Relaxed point defects in TiO2 (Pnma)

Each is one defect in a periodic cell, named by the atoms that it adds and removes. Nearby atoms may have rearranged, and its site needn't be the most stable one. Unless it was free, the lattice is the bulk crystal's, which may come from another functional.

One O vacancy (O47Ti24, charge +2), loosely relaxed in r2SCAN:
71
Lattice="0 0 9.7738 0 8.8784 4.8869 -9.4025 0 4.8869" pbc="T T T"
O -2.478 0.741 3.032
O -0.237 2.218 3.858
O -0.245 5.188 3.876
O -7.23 0.738 4.349
Ti -1.283 0.738 4.514
Ti -1.281 3.675 4.478
Ti -1.265 6.639 4.547
O -2.23 2.223 5.451
O -2.195 5.213 5.494
O -4.504 0.741 6.263
O -4.458 3.724 6.296
O -4.452 6.65 6.318
O -6.968 2.207 6.709
O -6.906 5.176 6.733
Ti -3.476 2.237 6.864
Ti -3.361 5.142 6.985
Ti -3.419 8.149 6.975
Ti -5.905 6.634 7.595
Ti -6.028 0.741 7.66
O -2.527 0.741 7.849
Ti -5.996 3.703 7.752
O -2.45 3.661 7.922
O -2.489 6.655 7.936
O -4.963 2.21 8.301
O -4.922 5.161 8.338
O -4.948 8.134 8.347
O -0.246 5.168 8.763
O -0.239 8.14 8.751
O -0.194 2.079 8.992
O -7.191 0.738 9.181
O -7.195 3.679 9.194
O -7.14 6.573 9.158
Ti -1.515 0.738 9.312
Ti -1.262 3.713 9.433
Ti -1.281 6.673 9.375
Ti -7.939 7.954 9.991
Ti -8.11 2.192 10.159
Ti -8.163 5.105 10.211
O -2.231 8.138 10.337
O -2.25 2.197 10.381
O -2.194 5.145 10.382
O -9.179 0.739 10.792
O -9.185 3.67 10.811
O -9.118 6.646 10.786
O -4.486 0.74 11.227
O -4.456 3.705 11.201
O -4.458 6.634 11.179
O -6.934 2.213 11.641
O -6.91 5.18 11.621
O -6.971 8.146 11.597
Ti -3.478 8.116 11.755
Ti -3.421 2.203 11.86
Ti -3.368 5.207 11.868
Ti -5.907 3.73 12.482
Ti -5.981 0.742 12.614
Ti -6.001 6.661 12.634
O -2.491 3.705 12.822
O -2.454 6.699 12.807
O -4.95 2.223 13.233
O -4.925 5.196 13.222
O -4.962 8.145 13.187
O -0.195 8.277 13.877
O -7.14 3.782 14.047
O -7.195 6.677 14.08
Ti -7.938 2.401 14.881
Ti -8.111 8.167 15.048
Ti -8.158 5.256 15.1
O -2.251 8.161 15.267
O -9.116 3.712 15.67
O -9.186 6.687 15.701
O -6.931 8.14 16.526

One interstitial Ti atom (O48Ti25, charge +4), loosely relaxed in r2SCAN:
73
Lattice="0 0 9.7738 0 8.8784 4.8869 -9.4025 0 4.8869" pbc="T T T"
O -2.483 0.739 2.974
O -0.25 2.218 3.885
O -0.225 5.174 3.88
O -6.951 0.851 4.431
Ti -1.272 6.663 4.424
Ti -1.328 0.747 4.473
Ti -1.33 3.684 4.471
Ti -5.421 2.211 5.267
O -2.262 5.189 5.396
O -2.248 2.216 5.485
O -9.162 0.719 5.889
O -4.52 0.865 6.207
O -4.517 3.562 6.202
O -4.492 6.653 6.29
O -6.809 2.215 6.71
O -6.92 5.147 6.825
Ti -3.399 5.249 6.869
Ti -3.437 8.155 6.895
Ti -3.202 2.217 7.157
Ti -5.964 6.642 7.794
O -2.472 6.643 7.824
Ti -5.995 0.73 7.902
O -2.465 0.683 7.877
Ti -5.996 3.702 7.9
O -2.461 3.749 7.876
O -4.876 5.139 8.321
O -4.926 8.139 8.309
O -4.866 2.217 8.385
O -0.197 2.217 8.738
O -0.198 5.177 8.737
O -0.222 8.139 8.767
O -7.199 0.748 9.271
O -7.199 3.682 9.27
O -7.141 6.65 9.264
Ti -1.268 6.648 9.313
Ti -1.234 0.666 9.393
Ti -1.237 3.766 9.396
Ti -8.232 2.22 10.227
Ti -8.208 5.19 10.18
Ti -8.041 8.103 10.245
O -2.212 2.219 10.305
O -2.232 5.175 10.298
O -2.26 8.124 10.284
O -9.225 0.724 10.82
O -9.227 3.711 10.819
O -9.177 6.692 10.796
O -4.517 0.764 11.19
O -4.518 3.666 11.188
O -4.496 6.659 11.177
O -6.959 2.215 11.677
Ti -3.346 2.215 11.738
O -6.989 5.201 11.705
O -6.919 8.16 11.712
Ti -3.442 5.153 11.779
Ti -3.399 8.06 11.754
Ti -6.048 0.663 12.452
Ti -6.05 3.768 12.451
O -2.484 3.698 12.746
Ti -5.964 6.666 12.679
O -2.473 6.668 12.711
O -4.924 5.17 13.194
O -4.877 8.17 13.21
O -4.885 2.219 13.275
O -0.198 8.135 13.623
O -6.955 3.579 14.2
O -7.14 6.66 14.151
Ti -8.276 2.22 14.993
Ti -8.043 5.212 15.132
Ti -8.207 8.126 15.067
O -2.231 8.14 15.187
O -9.163 3.714 15.665
O -9.178 6.621 15.683
O -6.987 8.109 16.595

One Ti vacancy (O48Ti23, charge -4), loosely relaxed in r2SCAN:
71
Lattice="0 0 9.7738 0 8.8784 4.8869 -9.4025 0 4.8869" pbc="T T T"
O -2.476 0.743 3.039
O -0.245 2.222 3.877
O -0.226 5.157 3.886
O -7.188 0.742 4.273
Ti -1.286 0.745 4.506
Ti -1.298 3.736 4.489
Ti -1.247 6.795 4.467
O -2.214 2.211 5.499
O -2.211 5.131 5.502
O -2.254 7.938 5.548
O -9.036 0.741 6.016
O -4.504 0.742 6.293
O -4.494 3.711 6.313
O -4.495 6.642 6.333
O -6.894 2.25 6.717
O -6.924 5.196 6.744
Ti -3.44 5.144 6.891
Ti -3.373 8.128 6.902
Ti -3.355 2.152 7.028
Ti -6.03 0.743 7.605
Ti -5.981 3.672 7.684
Ti -5.973 6.642 7.758
O -2.532 0.74 7.856
O -2.505 3.711 7.923
O -2.52 6.648 7.967
O -4.943 2.21 8.339
O -4.946 5.17 8.363
O -4.96 8.14 8.365
O -0.098 2.359 8.711
O -0.227 5.204 8.773
O -0.248 8.142 8.766
O -7.191 0.739 9.141
O -7.187 3.69 9.172
O -7.159 6.615 9.203
Ti -1.25 3.569 9.354
Ti -1.299 6.626 9.379
Ti -8.247 8.196 10.084
Ti -8.108 2.232 10.158
Ti -8.134 5.202 10.169
O -2.255 2.424 10.435
O -2.21 5.231 10.392
O -2.215 8.154 10.384
O -9.145 0.741 10.784
O -9.147 3.686 10.803
O -9.17 6.644 10.817
O -4.453 0.741 11.207
O -4.496 3.72 11.221
O -4.491 6.648 11.203
O -6.905 2.217 11.612
O -6.924 5.163 11.631
O -6.895 8.111 11.601
Ti -3.375 2.233 11.787
Ti -3.437 5.212 11.785
Ti -3.357 8.207 11.911
Ti -5.957 0.745 12.61
Ti -5.982 6.698 12.574
Ti -5.973 3.728 12.651
O -2.504 6.651 12.809
O -2.518 3.713 12.854
O -4.943 8.15 13.228
O -4.959 2.222 13.253
O -4.945 5.194 13.253
O -0.097 8.005 13.596
O -7.161 3.747 14.093
O -7.187 6.67 14.058
Ti -8.249 2.168 14.972
Ti -8.109 8.134 15.044
Ti -8.137 5.167 15.058
O -9.17 3.719 15.704
O -9.15 6.676 15.691
O -6.906 8.144 16.498
